Relaxed point defects in LiBO2 (Cc)

Each is one defect in a periodic cell, named by the atoms that it adds and removes. Nearby atoms may have rearranged, and its site needn't be the most stable one. Unless it was free, the lattice is the bulk crystal's, which may come from another functional.

One O vacancy (B30Li30O59, charge +2), loosely relaxed in r2SCAN:
119
Lattice="-3.8647 2.9438 -8.323 8.5794 2.9438 -4.159 3.1431 -5.8877 -8.3213" pbc="T T T"
B 4.687 -0.75 -18.586
O 4.701 0.448 -17.71
O 7.371 -0.997 -17.456
Li 6.551 0.727 -17.313
B 8.667 -0.741 -16.772
Li 3.991 -2.2 -16.498
B 3.89 0.73 -16.495
O 4.432 1.947 -15.858
O 3.938 -0.468 -15.61
O -0.403 -1.938 -15.384
O 6.6 1.015 -15.392
O 8.491 -0.45 -15.319
Li 5.816 -0.744 -15.228
B 5.751 2.209 -15.239
O 1.702 -0.969 -14.789
B 0.88 -2.213 -14.692
Li 7.926 -2.19 -14.678
B 7.882 0.732 -14.688
B 3.116 -0.773 -14.432
Li 3.199 2.235 -14.442
O 3.639 -1.942 -13.75
O 5.595 2.498 -13.785
O 10.16 -2.478 -13.544
O 3.157 0.494 -13.539
O 5.81 -1.009 -13.304
O 0.702 -2.496 -13.248
O 7.692 0.474 -13.241
Li 5.144 0.758 -13.179
B 4.977 -2.208 -13.147
B 4.975 3.692 -13.149
O 7.941 -1.935 -12.75
Li 0.058 -0.894 -12.558
B 7.107 -0.738 -12.615
Li 7.153 2.211 -12.578
Li 2.378 -2.242 -12.342
B 9.337 -2.206 -12.334
Li 2.432 3.692 -12.305
B 2.744 0.641 -12.233
O 2.866 -3.954 -11.7
O 4.803 -2.496 -11.695
O 9.869 -1.003 -11.667
O -2.22 0.484 -11.712
O 2.857 1.9 -11.676
O 4.792 3.414 -11.688
O 9.374 -3.41 -11.465
O 2.306 -0.453 -11.54
O 6.907 -0.48 -11.161
O 5.021 1.002 -11.231
O -0.105 2.436 -11.212
B 4.178 -3.693 -11.073
Li 4.349 -0.8 -11.01
B 4.239 2.233 -11.033
Li 4.229 5.158 -11.048
O 7.149 -3.968 -10.691
O 0.133 -0.97 -10.661
O 7.15 1.928 -10.672
Li 6.377 -2.225 -10.498
Li -0.763 0.728 -10.461
B 6.332 0.72 -10.535
Li 6.378 3.695 -10.501
Li 1.603 -3.701 -10.268
Li 8.592 -0.757 -10.261
B 1.509 -0.733 -10.218
Li 1.595 2.184 -10.24
O 4.004 -3.418 -9.623
O 2.076 -1.943 -9.644
O 9.109 0.993 -9.622
O 4.026 2.478 -9.61
O 2.08 3.922 -9.627
O 1.601 0.46 -9.385
O 4.235 -1 -9.137
O 6.138 0.454 -9.084
O -2.765 1.95 -9.133
O -0.85 3.405 -9.088
Li 3.424 -5.148 -8.967
B 3.396 -2.211 -9.005
Li 3.46 0.751 -8.963
B 3.402 3.686 -8.986
O 6.344 -1.963 -8.561
O -0.64 1.005 -8.582
O 6.348 3.937 -8.574
B 5.538 -0.735 -8.461
Li 5.547 -3.708 -8.429
B -1.471 2.213 -8.446
Li 5.584 2.203 -8.426
Li 0.818 -2.214 -8.175
B 0.755 0.743 -8.169
Li 7.833 0.749 -8.192
O 3.206 -2.482 -7.556
O 1.293 1.947 -7.526
O 3.22 3.406 -7.537
O 0.798 -0.464 -7.313
O 7.786 2.47 -7.307
Li 2.651 -0.739 -6.963
O 5.353 -0.455 -6.992
O 3.453 0.997 -7.049
O -1.642 2.499 -7.004
B 2.614 -3.691 -6.917
B 2.613 2.212 -6.91
Li 4.781 -2.202 -6.547
O 5.564 1.947 -6.489
B 4.75 0.752 -6.415
B -0.034 -0.743 -6.111
Li 0.024 2.204 -6.103
B 6.973 2.21 -6.087
O 2.435 2.474 -5.454
O 2.481 -3.4 -5.444
O 7.511 0.999 -5.435
O -0.015 0.454 -5.238
O 2.755 -1.035 -5.026
O 4.582 0.446 -4.9
B 1.815 -2.24 -4.829
Li 1.753 0.811 -4.845
B 3.716 -0.41 -4.272
Li 4 2.263 -4.278
B -0.836 0.727 -4.017
O 1.886 0.978 -2.903
Li 1.03 -0.739 -2.705
B 3.158 0.76 -2.178

One B vacancy (B29Li30O60, charge -3), loosely relaxed in r2SCAN:
119
Lattice="-3.8647 2.9438 -8.323 8.5794 2.9438 -4.159 3.1431 -5.8877 -8.3213" pbc="T T T"
B 4.686 -0.735 -18.567
Li 6.734 0.998 -18.297
O 4.751 0.47 -17.719
O 7.402 -1.011 -17.494
B 8.673 -0.737 -16.78
Li 3.94 -2.191 -16.489
B 3.924 0.742 -16.513
O 4.429 1.941 -15.823
O 3.951 -0.466 -15.64
O -0.283 -2.125 -15.268
Li 5.848 -0.672 -15.338
O 8.447 -0.466 -15.33
O 6.584 1.047 -15.295
B 5.745 2.229 -15.178
O 1.743 -1.039 -14.815
B 0.942 -2.323 -14.687
Li 7.948 -2.213 -14.684
B 7.87 0.742 -14.676
B 3.102 -0.73 -14.433
Li 3.107 2.172 -14.445
O 3.658 -1.95 -13.782
O 5.553 2.455 -13.705
O 10.096 -2.46 -13.563
O 3.174 0.467 -13.557
O -1.371 -0.372 -13.459
O 5.784 -0.985 -13.336
O 0.82 -2.56 -13.195
B 4.972 -2.2 -13.178
O 7.741 0.425 -13.231
Li 5.017 0.741 -13.163
B 4.988 3.673 -13.105
O 7.812 -2.032 -12.795
O 0.923 0.995 -12.766
B 7.095 -0.759 -12.637
Li 7.223 2.169 -12.633
Li 0.135 -0.834 -12.526
B 2.308 0.745 -12.383
Li 2.38 3.672 -12.354
Li 2.449 -2.214 -12.308
B 9.222 -2.213 -12.338
O 2.874 -3.962 -11.685
O 4.796 -2.487 -11.729
O 9.683 -1.099 -11.686
O 2.861 1.95 -11.7
O 4.787 3.396 -11.651
O 9.327 -3.473 -11.485
O 2.352 -0.449 -11.521
O -2.348 0.586 -11.548
Li 4.261 5.144 -11.253
Li 4.245 -0.715 -11.157
O 6.898 -0.485 -11.183
O 5.037 1.007 -11.231
O -0.021 2.502 -11.155
B 4.2 -3.701 -11.051
B 4.185 2.193 -11.065
O 7.177 1.949 -10.725
O 7.138 -3.932 -10.629
O 0.129 -0.98 -10.648
B 6.351 0.736 -10.56
Li -0.68 0.766 -10.562
Li 6.304 -2.201 -10.497
Li 6.362 3.682 -10.489
Li 1.563 -3.691 -10.304
B 1.542 -0.742 -10.3
Li 8.633 -0.703 -10.254
Li 1.639 2.191 -10.238
O 2.12 -1.949 -9.774
O 4.052 -3.366 -9.648
O 9.092 1.017 -9.587
O 3.992 2.454 -9.607
O 2.074 3.937 -9.583
O 1.633 0.438 -9.396
O 4.34 -0.925 -9.304
B 3.453 -2.092 -9.059
O 6.222 0.491 -9.107
O -2.742 1.897 -9.056
O -0.857 3.385 -9.073
Li 3.457 0.712 -8.97
B 3.415 3.701 -8.996
O -0.591 0.966 -8.651
O 6.391 -1.937 -8.61
B 5.575 -0.713 -8.49
O 6.347 3.896 -8.547
Li 5.473 -3.692 -8.384
B -1.445 2.175 -8.433
Li 5.567 2.172 -8.43
Li 2.842 -4.191 -8.26
B 0.788 0.718 -8.199
Li 7.917 0.753 -8.13
Li 1.19 -2.278 -8.011
O 3.191 -2.265 -7.722
O 1.318 1.954 -7.576
O 3.25 3.413 -7.531
O 0.838 -0.45 -7.292
O 7.811 2.479 -7.286
O 5.366 -0.427 -7.067
O 3.467 1.003 -7.079
O -1.484 2.392 -6.975
B 2.631 2.2 -6.934
Li 2.717 -0.767 -6.798
O 5.584 1.945 -6.525
B 4.775 0.722 -6.409
Li 3.92 -3.019 -6.303
B -0.009 -0.75 -6.097
Li 0.131 2.177 -6.08
B 6.98 2.229 -6.075
O 2.411 2.458 -5.482
O 7.52 1.009 -5.421
O -0.003 0.461 -5.22
O 2.651 -0.931 -4.887
O 4.59 0.46 -4.949
Li 1.83 0.731 -4.774
B 1.853 -2.2 -4.701
B 3.982 -0.737 -4.308
Li 3.934 2.151 -4.249
B -0.821 0.72 -4
O 1.912 0.993 -2.899
Li 1.011 -0.645 -2.543
B 3.197 0.727 -2.186

One B vacancy (B29Li30O60, charge -2, atomic moments summing to 0.9 μB), loosely relaxed in r2SCAN:
119
Lattice="-3.8647 2.9438 -8.323 8.5794 2.9438 -4.159 3.1431 -5.8877 -8.3213" pbc="T T T"
B 4.673 -0.748 -18.574
Li 6.661 0.885 -18.211
O 4.738 0.461 -17.721
O 7.401 -1.01 -17.491
B 8.677 -0.746 -16.77
Li 3.943 -2.194 -16.487
B 3.913 0.736 -16.517
O 4.436 1.944 -15.841
O 3.944 -0.464 -15.638
Li 5.838 -0.694 -15.316
O 8.466 -0.478 -15.325
O 6.593 1.026 -15.335
O -0.314 -2.133 -15.217
B 5.752 2.195 -15.204
O 1.724 -1.025 -14.8
B 0.945 -2.302 -14.65
Li 7.952 -2.223 -14.679
B 7.877 0.727 -14.685
B 3.107 -0.728 -14.429
Li 3.127 2.179 -14.448
O 3.644 -1.95 -13.783
O 5.574 2.463 -13.745
O 10.096 -2.471 -13.557
O 3.18 0.47 -13.554
O -1.356 -0.421 -13.443
O 5.776 -0.992 -13.334
O 0.821 -2.552 -13.181
B 4.961 -2.204 -13.176
O 7.732 0.423 -13.241
Li 5.027 0.744 -13.156
B 4.991 3.677 -13.123
O 7.811 -2.03 -12.792
O 0.929 1.008 -12.776
B 7.087 -0.764 -12.641
Li 7.215 2.166 -12.629
Li 0.239 -0.834 -12.532
B 2.325 0.749 -12.376
Li 2.38 3.678 -12.363
Li 2.469 -2.223 -12.29
B 9.225 -2.212 -12.335
O 2.867 -3.974 -11.684
O 4.783 -2.491 -11.726
O 9.679 -1.103 -11.665
O 2.861 1.952 -11.699
O 4.802 3.391 -11.672
O -2.271 0.534 -11.618
O 9.329 -3.475 -11.478
O 2.352 -0.449 -11.52
O 6.883 -0.491 -11.185
O 5.03 1.007 -11.23
O -0.045 2.488 -11.166
Li 4.233 5.099 -11.194
Li 4.246 -0.723 -11.145
B 4.188 2.198 -11.068
B 4.184 -3.701 -11.04
O 0.132 -0.991 -10.657
O 7.175 1.935 -10.714
O 7.13 -3.943 -10.637
B 6.338 0.727 -10.559
Li 6.296 -2.21 -10.503
Li -0.659 0.754 -10.535
Li 6.368 3.674 -10.498
Li 1.583 -3.703 -10.284
B 1.542 -0.743 -10.291
Li 8.571 -0.727 -10.279
Li 1.631 2.196 -10.241
O 2.109 -1.942 -9.737
O 4.036 -3.369 -9.63
O 9.112 0.994 -9.613
O 3.997 2.46 -9.612
O 2.07 3.934 -9.582
O 1.619 0.446 -9.401
O 4.329 -0.928 -9.286
O 6.21 0.485 -9.102
O -2.744 1.906 -9.078
O -0.857 3.387 -9.078
B 3.444 -2.09 -9.032
Li 3.455 0.724 -8.984
B 3.411 3.696 -8.993
O 6.381 -1.939 -8.606
O -0.608 0.975 -8.63
O 6.35 3.895 -8.558
B 5.565 -0.717 -8.486
Li 5.479 -3.696 -8.396
B -1.457 2.19 -8.443
Li 5.559 2.175 -8.432
Li 2.834 -4.134 -8.196
B 0.776 0.724 -8.202
Li 7.882 0.749 -8.155
Li 1.133 -2.287 -8.034
O 3.206 -2.278 -7.681
O 1.312 1.948 -7.569
O 3.247 3.411 -7.533
O 0.826 -0.455 -7.304
O 7.816 2.468 -7.291
O 3.462 1.006 -7.081
O 5.354 -0.451 -7.047
O -1.519 2.417 -6.977
Li 2.681 -0.724 -6.873
B 2.626 2.204 -6.929
O 5.59 1.93 -6.53
B 4.769 0.722 -6.409
Li 4.272 -2.572 -6.261
B -0.014 -0.749 -6.115
Li 0.121 2.175 -6.077
B 6.983 2.224 -6.074
O 2.405 2.456 -5.476
O 7.523 0.999 -5.429
O 0.007 0.443 -5.224
O 2.664 -0.957 -4.953
O 4.58 0.464 -4.946
B 1.834 -2.157 -4.763
Li 1.84 0.737 -4.783
B 3.98 -0.722 -4.306
Li 3.931 2.159 -4.252
B -0.821 0.711 -4.004
O 1.9 0.996 -2.899
Li 1.02 -0.647 -2.565
B 3.182 0.726 -2.193

One interstitial O atom (B30Li30O61, charge -2), loosely relaxed in r2SCAN:
121
Lattice="-3.8647 2.9438 -8.323 8.5794 2.9438 -4.159 3.1431 -5.8877 -8.3213" pbc="T T T"
B 4.599 -0.91 -18.373
O 4.694 0.426 -17.657
O 7.321 -1.027 -17.522
Li 6.534 0.736 -17.431
B 8.59 -0.72 -16.843
B 3.903 0.744 -16.496
Li 3.754 -2.265 -16.256
O 4.439 1.966 -15.87
O 3.941 -0.419 -15.594
O 6.578 1.033 -15.455
O -0.37 -1.932 -15.418
O 8.361 -0.401 -15.448
Li 5.843 -0.778 -15.296
B 5.76 2.207 -15.251
O 1.726 -0.995 -14.843
B 0.876 -2.221 -14.732
Li 8.215 -2.12 -14.662
B 7.839 0.754 -14.745
Li 3.141 2.081 -14.521
B 3.125 -0.712 -14.433
O 3.687 -1.952 -13.846
O 5.684 2.413 -13.776
O 9.985 -1.097 -13.697
O 3.155 0.468 -13.539
O 0.678 -2.471 -13.277
O 5.823 -1 -13.346
O 7.684 0.463 -13.294
B 5.021 -2.21 -13.174
B 5.005 3.593 -13.209
Li 5.041 0.727 -13.128
O 0.9 1.013 -12.764
O 7.961 -1.938 -12.742
B 9.497 -1.874 -12.726
B 7.12 -0.753 -12.66
Li 0.114 -0.734 -12.58
Li 7.253 2.166 -12.593
Li 2.436 -2.08 -12.539
Li 2.53 3.704 -12.454
B 2.3 0.773 -12.359
O 2.894 -3.827 -11.848
O 4.748 3.383 -11.753
O 4.807 -2.42 -11.722
O -2.232 0.5 -11.697
O 2.827 1.957 -11.711
O 2.337 -0.424 -11.507
O 9.86 -1.209 -11.419
Li 3.97 5.213 -11.274
O 6.898 -0.449 -11.188
O 4.992 0.999 -11.206
O -0.127 2.508 -11.162
O 2.177 4.868 -11.172
B 4.182 -3.618 -11.111
B 4.141 2.212 -11.087
Li 4.203 -0.725 -11.037
Li 1.551 -3.063 -10.813
O 0.129 -0.965 -10.674
O 7.129 1.952 -10.681
Li 6.357 -2.192 -10.521
B 6.31 0.742 -10.542
Li -0.687 0.775 -10.487
Li 6.246 3.685 -10.522
O 6.992 -3.942 -10.44
B 1.536 -0.619 -10.262
Li 1.606 2.354 -10.274
Li 8.531 -0.809 -10.236
O 4.024 -3.316 -9.674
O 2.137 -1.743 -9.634
O 9.077 0.969 -9.616
O 3.932 2.48 -9.639
O 1.546 0.581 -9.41
Li 3.133 -5 -9.182
O -2.781 1.879 -9.156
O 1.918 3.877 -9.162
O 4.259 -0.949 -9.125
O 6.155 0.491 -9.069
B 3.393 -2.151 -9.021
Li 3.402 0.763 -8.953
O -0.963 3.361 -9.049
B 3.341 3.658 -8.901
O 6.359 -1.924 -8.578
O -0.654 0.99 -8.559
O 6.327 3.949 -8.582
Li 5.538 -3.682 -8.51
Li 0.945 -2.492 -8.393
B 5.544 -0.717 -8.448
B -1.528 2.175 -8.444
Li 5.468 2.226 -8.408
B 0.746 0.758 -8.151
Li 7.84 0.802 -8.087
O 3.146 -2.489 -7.581
O 3.383 3.331 -7.453
O 1.299 1.916 -7.432
O 0.776 -0.491 -7.334
O 7.821 2.618 -7.175
O 5.339 -0.501 -6.992
O 3.459 0.952 -7.032
O -1.663 2.452 -6.985
B 2.603 -3.725 -6.88
Li 2.6 -0.764 -6.902
B 2.665 2.181 -6.844
O 5.631 1.877 -6.536
Li 4.68 -2.231 -6.364
B 4.757 0.707 -6.359
B -0.042 -0.762 -6.107
Li 0.025 2.139 -6.012
B 7.004 2.054 -6.01
O 7.631 0.763 -5.693
O 2.517 -3.369 -5.427
O 2.455 2.459 -5.416
O -0.006 0.415 -5.201
O 2.649 -0.969 -4.982
O 4.587 0.461 -4.916
B 1.828 -2.193 -4.83
Li 1.877 0.766 -4.778
O 7.019 2.708 -4.74
B 3.951 -0.702 -4.292
B -0.844 0.777 -3.989
Li 4.486 2.168 -3.98
O 1.816 1.016 -2.887
Li 1.064 -0.717 -2.703
B 3.09 0.739 -2.162

One interstitial O atom (B30Li30O61, charge -1, atomic moments summing to 0.9 μB), loosely relaxed in r2SCAN:
121
Lattice="-3.8647 2.9438 -8.323 8.5794 2.9438 -4.159 3.1431 -5.8877 -8.3213" pbc="T T T"
B 4.623 -0.898 -18.445
O 4.704 0.421 -17.684
O 7.325 -1.034 -17.515
Li 6.544 0.731 -17.392
B 8.589 -0.733 -16.825
B 3.901 0.738 -16.514
Li 3.794 -2.257 -16.308
O 4.431 1.964 -15.88
O 3.932 -0.429 -15.614
O -0.404 -1.933 -15.395
O 8.35 -0.426 -15.411
O 6.57 1.029 -15.434
Li 5.823 -0.765 -15.292
B 5.747 2.208 -15.25
O 1.717 -1.008 -14.835
B 0.864 -2.223 -14.717
Li 8.037 -2.176 -14.707
B 7.837 0.762 -14.733
Li 3.152 2.089 -14.506
B 3.123 -0.724 -14.44
O 3.703 -1.955 -13.856
O 5.639 2.426 -13.78
O 3.15 0.451 -13.534
O 0.674 -2.482 -13.257
O 5.837 -0.994 -13.347
O 7.701 0.492 -13.276
B 5.029 -2.211 -13.179
B 4.986 3.605 -13.182
Li 5.022 0.724 -13.133
O 8.001 -1.88 -12.8
O 0.907 0.997 -12.753
B 9.463 -1.783 -12.692
B 7.117 -0.716 -12.657
Li 0.112 -0.738 -12.589
Li 7.172 2.194 -12.584
Li 2.458 -2.089 -12.549
Li 2.46 3.614 -12.422
B 2.304 0.743 -12.341
O 2.898 -3.84 -11.835
O 4.812 -2.424 -11.729
O -2.238 0.494 -11.69
O 2.831 1.929 -11.687
O 4.757 3.377 -11.733
O 9.835 -1.083 -11.471
O 2.348 -0.463 -11.483
O 2.215 4.948 -11.267
O 6.911 -0.457 -11.19
O 5.006 0.992 -11.214
O -0.125 2.496 -11.161
Li 4.027 5.178 -11.212
B 4.191 -3.624 -11.108
B 4.151 2.195 -11.076
Li 4.215 -0.731 -11.036
Li 1.534 -3.066 -10.861
O 0.132 -0.978 -10.69
O 7.13 1.951 -10.675
O 7.026 -3.95 -10.5
Li 6.341 -2.203 -10.516
B 6.314 0.735 -10.542
Li -0.684 0.763 -10.493
Li 6.254 3.681 -10.505
B 1.529 -0.661 -10.253
Li 1.584 2.287 -10.259
Li 8.531 -0.803 -10.21
O 4.047 -3.316 -9.667
O 1.557 -4.136 -9.586
O 2.089 -1.818 -9.594
O 9.076 0.973 -9.611
O 3.957 2.469 -9.63
O 1.547 0.539 -9.402
O 1.931 3.862 -9.261
Li 3.337 -5.051 -9.079
O 4.243 -0.955 -9.126
O 6.151 0.481 -9.077
O -2.795 1.891 -9.147
O -0.958 3.371 -9.055
B 3.398 -2.166 -9.007
Li 3.401 0.756 -8.956
B 3.337 3.648 -8.931
O 6.358 -1.928 -8.593
O -0.659 0.99 -8.56
O 6.326 3.945 -8.566
Li 5.566 -3.675 -8.49
B 5.54 -0.721 -8.453
B -1.525 2.18 -8.441
Li 5.49 2.208 -8.421
Li 0.873 -2.255 -8.194
B 0.744 0.75 -8.153
Li 7.836 0.787 -8.125
O 3.183 -2.483 -7.559
O 3.333 3.343 -7.476
O 1.29 1.916 -7.445
O 0.782 -0.482 -7.313
O 7.812 2.582 -7.199
O 5.346 -0.489 -6.997
O 3.461 0.963 -7.041
O -1.682 2.452 -6.984
B 2.607 -3.691 -6.874
Li 2.628 -0.749 -6.887
B 2.648 2.181 -6.858
O 5.608 1.903 -6.516
Li 4.721 -2.224 -6.356
B 4.749 0.704 -6.36
B -0.047 -0.758 -6.093
B 6.99 2.063 -6.058
Li 0.016 2.147 -6.032
O 7.569 0.802 -5.606
O 2.493 -3.377 -5.424
O 2.485 2.463 -5.42
O -0.007 0.42 -5.2
O 2.649 -0.98 -4.978
O 4.577 0.446 -4.919
B 1.824 -2.194 -4.82
Li 1.882 0.767 -4.781
O 7.06 2.866 -4.818
B 3.948 -0.72 -4.288
Li 4.435 2.195 -4.057
B -0.841 0.774 -3.997
O 1.822 1.011 -2.889
Li 1.071 -0.722 -2.712
B 3.103 0.735 -2.177

One interstitial B atom (B31Li30O60, charge +3), loosely relaxed in r2SCAN:
121
Lattice="-3.8647 2.9438 -8.323 8.5794 2.9438 -4.159 3.1431 -5.8877 -8.3213" pbc="T T T"
B 4.639 -0.708 -18.552
Li 6.495 0.63 -17.608
O 7.4 -1.009 -17.46
B 8.704 -0.787 -16.819
Li 3.939 -2.197 -16.474
B 3.784 0.761 -16.504
O 4.213 2.03 -15.807
O 3.879 -0.43 -15.642
O 6.347 1.067 -15.56
O -0.409 -1.99 -15.401
Li 5.741 -0.745 -15.253
O 8.482 -0.503 -15.326
B 5.413 2.144 -15.106
O 1.677 -1.001 -14.776
B 0.939 -2.268 -14.695
Li 7.882 -2.238 -14.663
B 8.028 0.614 -14.658
B 3.105 -0.721 -14.416
Li 3.04 2.258 -14.327
O 3.661 -1.923 -13.787
O 5.428 2.395 -13.721
O 10.162 -2.47 -13.523
O 3.15 0.479 -13.543
O 0.757 -2.552 -13.257
O 5.828 -0.977 -13.311
O -1.301 -0.52 -13.29
O 7.736 0.509 -13.3
B 4.977 -2.192 -13.16
Li 4.95 0.692 -13.053
B 4.926 3.681 -13.089
Li 0.629 -0.761 -12.846
O 7.944 -1.927 -12.744
O 0.974 1.048 -12.747
B 7.104 -0.74 -12.615
Li 7.025 2.205 -12.561
Li 2.488 -2.248 -12.337
B 9.322 -2.228 -12.338
B 2.365 0.816 -12.348
Li 2.348 3.732 -12.286
B -1.375 -0.783 -11.863
O 2.874 -3.955 -11.699
O 4.792 -2.469 -11.699
O 9.918 -0.988 -11.679
O 2.883 1.981 -11.68
O 4.822 3.414 -11.646
O 2.412 -0.456 -11.467
O -2.2 0.434 -11.538
O 9.375 -3.365 -11.417
O 6.932 -0.446 -11.185
O 5.042 1.021 -11.197
B 4.197 -3.688 -11.089
Li 4.34 -0.736 -11.062
O -0.047 2.494 -11.149
Li 4.232 5.095 -11.071
O -0.202 -1.022 -11.043
B 4.202 2.222 -11.039
O 7.131 -3.932 -10.654
O 7.203 1.923 -10.648
Li 6.367 -2.199 -10.512
B 6.332 0.742 -10.525
Li 6.4 3.666 -10.496
Li -0.393 0.814 -10.395
Li 1.651 -3.727 -10.277
Li 8.573 -0.723 -10.267
B 1.915 -0.621 -10.184
Li 1.663 2.278 -10.225
O 3.979 -3.4 -9.623
O 2.055 -1.899 -9.622
O 9.159 0.953 -9.574
O 3.971 2.483 -9.598
O 2.06 3.999 -9.567
O 8.492 -2.409 -9.388
O 1.554 0.473 -9.437
Li 3.5 -5.23 -9.125
O 4.183 -0.972 -9.139
O 6.11 0.46 -9.086
O -2.754 1.881 -9.134
O -0.88 3.379 -9.084
B 3.431 -2.201 -9.012
B 3.386 3.696 -8.968
Li 3.491 0.809 -8.906
O 6.264 -1.958 -8.593
O -0.635 0.945 -8.551
O 6.375 3.894 -8.574
B -1.462 2.175 -8.455
Li 5.571 -3.717 -8.434
B 5.499 -0.718 -8.446
Li 5.528 2.206 -8.416
Li 7.745 0.802 -8.207
Li 0.82 -2.159 -8.14
B 0.747 0.731 -8.112
O 3.242 -2.536 -7.537
O 1.288 1.945 -7.536
O 3.207 3.43 -7.522
B 2.7 -3.802 -7.275
O 0.857 -0.469 -7.277
O 7.839 2.464 -7.261
O 5.292 -0.453 -7.003
O 3.444 1.026 -7.039
O -1.625 2.459 -7.012
Li 2.717 -0.732 -6.862
B 2.608 2.222 -6.899
O 5.587 1.956 -6.506
Li 4.82 -2.176 -6.385
B 4.739 0.763 -6.363
B 0.009 -0.744 -6.076
Li 0.065 2.188 -6.064
B 6.975 2.204 -6.071
O 2.429 2.495 -5.451
O 7.481 1.017 -5.37
O 0.041 0.428 -5.199
O 2.681 -0.996 -4.932
O 4.563 0.495 -4.91
B 1.851 -2.131 -4.778
Li 1.891 0.76 -4.803
B 4.001 -0.696 -4.268
Li 3.954 2.216 -4.255
B -0.801 0.704 -3.999
O 1.883 0.995 -2.884
Li 1.117 -0.738 -2.694
B 3.183 0.736 -2.204

One interstitial B atom (B31Li30O60, charge +2, atomic moments summing to 0.6 μB), loosely relaxed in r2SCAN:
121
Lattice="-3.8647 2.9438 -8.323 8.5794 2.9438 -4.159 3.1431 -5.8877 -8.3213" pbc="T T T"
B 4.66 -0.695 -18.55
O 4.693 0.526 -17.677
Li 6.58 0.68 -17.556
O 7.398 -1.006 -17.445
B 8.699 -0.782 -16.783
Li 3.936 -2.203 -16.501
B 3.847 0.76 -16.472
O 4.332 1.985 -15.744
O 3.891 -0.457 -15.644
O 6.504 1.008 -15.355
O -0.476 -1.867 -15.3
O 8.478 -0.502 -15.309
Li 5.726 -0.76 -15.244
B 5.482 2.202 -14.932
O 1.675 -0.974 -14.767
B 0.876 -2.205 -14.671
Li 7.88 -2.231 -14.667
B 7.879 0.616 -14.664
B 3.105 -0.73 -14.417
Li 3.071 2.248 -14.33
O 3.639 -1.947 -13.799
O 10.155 -2.469 -13.541
O 3.177 0.465 -13.545
O 5.333 2.348 -13.545
O 5.806 -1.002 -13.32
O 7.709 0.476 -13.253
O 0.749 -2.543 -13.232
B 4.962 -2.216 -13.181
O -1.261 -0.541 -13.055
Li 4.944 0.65 -13.001
B 4.879 3.69 -13.017
O 7.922 -1.949 -12.751
Li 0.636 -0.762 -12.776
O 1.002 1.054 -12.805
B 7.09 -0.754 -12.618
Li 7.026 2.185 -12.547
B 9.32 -2.193 -12.356
B 2.374 0.815 -12.368
Li 2.48 -2.264 -12.332
Li 2.337 3.745 -12.269
O 9.866 -0.928 -11.755
O 2.877 -3.982 -11.721
O 4.779 -2.487 -11.733
B -1.348 -0.665 -11.671
O 2.886 1.978 -11.677
O 4.768 3.464 -11.574
O 2.375 -0.443 -11.51
O 9.379 -3.334 -11.419
O 6.88 -0.484 -11.181
O -2.187 0.352 -11.173
O 5.03 1.029 -11.16
O -0.064 2.483 -11.211
B 4.202 -3.717 -11.125
Li 4.305 -0.733 -11.102
B 4.19 2.233 -11.005
Li 4.233 5.174 -11.038
O -0.096 -0.99 -10.897
O 7.212 1.895 -10.669
O 7.138 -3.927 -10.649
Li 6.299 -2.213 -10.495
B 6.334 0.727 -10.517
Li 6.407 3.671 -10.5
Li 1.628 -3.716 -10.29
Li 8.553 -0.76 -10.322
B 1.754 -0.641 -10.265
Li -0.441 0.881 -10.321
Li 1.65 2.27 -10.252
O 4.014 -3.408 -9.683
O 2.066 -1.895 -9.694
O 3.955 2.476 -9.568
O 2.068 3.988 -9.593
O 1.509 0.482 -9.454
O 4.253 -0.961 -9.223
B 3.462 -2.181 -9.103
O 6.178 0.468 -9.073
O -2.808 1.899 -9.082
O -0.89 3.362 -9.11
Li 3.449 -5.17 -9.009
Li 3.456 0.777 -8.969
B 3.385 3.702 -8.962
O 6.324 -1.94 -8.571
O 6.378 3.89 -8.578
B 5.542 -0.705 -8.466
O -0.682 0.954 -8.495
Li 5.577 -3.703 -8.435
B -1.511 2.196 -8.433
Li 5.548 2.19 -8.421
Li 0.812 -2.148 -8.227
Li 7.876 0.751 -8.208
B 0.725 0.732 -8.126
O 3.305 -2.452 -7.679
O 1.275 1.942 -7.549
O 3.183 3.437 -7.519
O 0.86 -0.478 -7.309
O 7.835 2.439 -7.272
B 2.618 -3.594 -7.15
O 3.451 1.036 -7.082
Li 2.75 -0.708 -7.002
O 5.306 -0.442 -7.026
O -1.688 2.511 -7.003
B 2.599 2.218 -6.916
O 5.577 1.963 -6.518
Li 4.808 -2.162 -6.43
B 4.742 0.768 -6.388
B 0.022 -0.786 -6.109
Li 0.027 2.175 -6.075
B 6.968 2.205 -6.078
O 0.623 -2.043 -5.483
O 2.413 2.468 -5.468
O 7.455 1.023 -5.353
B 2.047 -2.279 -5.346
O 0.043 0.384 -5.217
O 2.743 -1.059 -5.087
O 4.557 0.507 -4.935
Li 1.904 0.69 -4.857
B 4.013 -0.719 -4.342
Li 3.933 2.214 -4.256
B -0.796 0.677 -4.009
O 1.903 0.978 -2.939
Li 1.124 -0.782 -2.715
B 3.182 0.727 -2.237
